Relaxed structures from a DFT study of one Mo atom on free-standing graphene with a six-atom hole (one ring) whose 6 rim atoms are replaced by N

They can include metastable forms and reference structures, such as a clean host or a free molecule. Learned potentials proposed many of the starting structures, and made any amorphous part.

A slab (C60MoN6, net moment 1 μB), relaxed in r2SCAN+rVV10:
67
Lattice="14.7285 0 0 -7.3642 12.7552 0 0 0 14" pbc="T T F"
Mo 0.387 0.685 0.022
C 3.599 0.711 0.029
C 6.11 0.695 0.029
C 8.603 0.693 0.023
C 11.13 0.714 0.018
N 2.394 1.41 0.03
C 4.859 1.397 0.031
C 7.358 1.4 0.026
C 9.853 1.391 0.019
N 12.311 1.387 0.016
N 0.022 2.781 0.023
C 2.438 2.801 0.032
C 4.893 2.819 0.032
C 7.362 2.818 0.023
C 9.835 2.81 0.014
C 12.293 2.753 0.014
C -1.187 3.476 0.016
C 1.205 3.514 0.028
C 3.66 3.526 0.033
C 6.124 3.525 0.027
C 8.595 3.523 0.016
C 11.068 3.51 0.01
C -1.222 4.909 0.014
C 1.221 4.934 0.027
C 3.672 4.949 0.032
C 8.591 4.946 0.011
C 11.051 4.935 0.006
C 6.132 4.95 0.023
C -2.455 5.641 0.008
C -0.007 5.649 0.02
C 2.448 5.656 0.03
C 4.904 5.665 0.027
C 7.359 5.659 0.015
C 9.816 5.657 0.006
C -2.468 7.074 0.007
C -0.011 7.068 0.018
C 2.452 7.081 0.026
C 4.909 7.087 0.024
C 7.358 7.088 0.012
C 9.806 7.083 0.005
C -3.703 7.798 0.006
C -1.243 7.786 0.012
C 1.219 7.787 0.022
C 3.681 7.797 0.025
C 6.136 7.807 0.017
C 8.578 7.809 0.007
C -3.724 9.23 0.009
C -1.248 9.207 0.015
C 1.22 9.205 0.022
C 3.692 9.219 0.022
C 6.189 9.244 0.016
C 8.52 9.245 0.009
C -2.486 9.923 0.014
C -0.014 9.915 0.02
C 2.458 9.918 0.022
N 7.349 9.914 0.012
C -4.948 9.996 0.011
C 4.909 9.983 0.019
C -2.497 11.341 0.021
C -0.011 11.331 0.023
C 2.472 11.334 0.022
N 4.91 11.323 0.018
N -4.956 11.355 0.017
C -3.765 12.024 0.023
C -1.254 12.039 0.025
C 1.229 12.035 0.023
C 3.745 12.002 0.02

A slab (C60MoN6), relaxed in r2SCAN+rVV10:
67
Lattice="14.7285 0 0 -7.3642 12.7552 0 0 0 14" pbc="T T F"
Mo 13.926 0.012 6.999
C 3.613 0.738 6.997
C 6.121 0.709 6.998
C 8.592 0.707 6.999
C 11.068 0.713 6.999
N 2.452 1.409 6.997
C 4.883 1.412 6.998
C 7.356 1.416 6.999
C 9.83 1.409 7
N 12.295 1.37 7
N -0.008 2.783 7
C 2.446 2.757 6.999
C 4.896 2.829 6.999
C 7.36 2.836 7.001
C 9.826 2.829 7.002
C 12.297 2.765 7.002
C -1.181 3.484 7.002
C 1.167 3.473 7
C 3.662 3.526 7
C 6.132 3.546 7.001
C 8.597 3.543 7.002
C 11.072 3.513 7.003
C -1.223 4.923 7.002
C 1.218 4.915 7.001
C 11.055 4.945 7.003
C 3.676 4.951 7.001
C 6.134 4.968 7.002
C 8.592 4.968 7.003
C -0.001 5.642 7.002
C -2.45 5.651 7.003
C 2.448 5.65 7.001
C 4.906 5.675 7.002
C 7.364 5.684 7.003
C 9.822 5.673 7.003
C -2.458 7.08 7.002
C 0 7.07 7.001
C 2.458 7.082 7.002
C 4.914 7.104 7.002
C 7.363 7.113 7.002
C 9.812 7.104 7.002
C -3.688 7.804 7.001
C -1.229 7.787 7.001
C 1.228 7.787 7.001
C 3.691 7.81 7.002
C 6.141 7.832 7.002
C 8.582 7.839 7.002
C -3.702 9.229 6.999
C -1.232 9.209 6.999
C 1.234 9.212 6.999
C 3.71 9.244 7
C 6.184 9.271 7.001
C 8.531 9.281 7
C -2.468 9.925 6.998
C -0.003 9.919 6.999
C 2.462 9.926 6.999
C -4.918 9.998 6.998
C 4.934 9.992 7
N 7.357 9.969 7
N -4.912 11.346 6.997
C -2.48 11.343 6.997
C -0.008 11.338 6.998
C 2.467 11.346 6.997
N 4.932 11.387 6.999
C -3.751 12.017 6.997
C -1.243 12.046 6.997
C 1.228 12.049 6.997
C 3.706 12.043 6.998
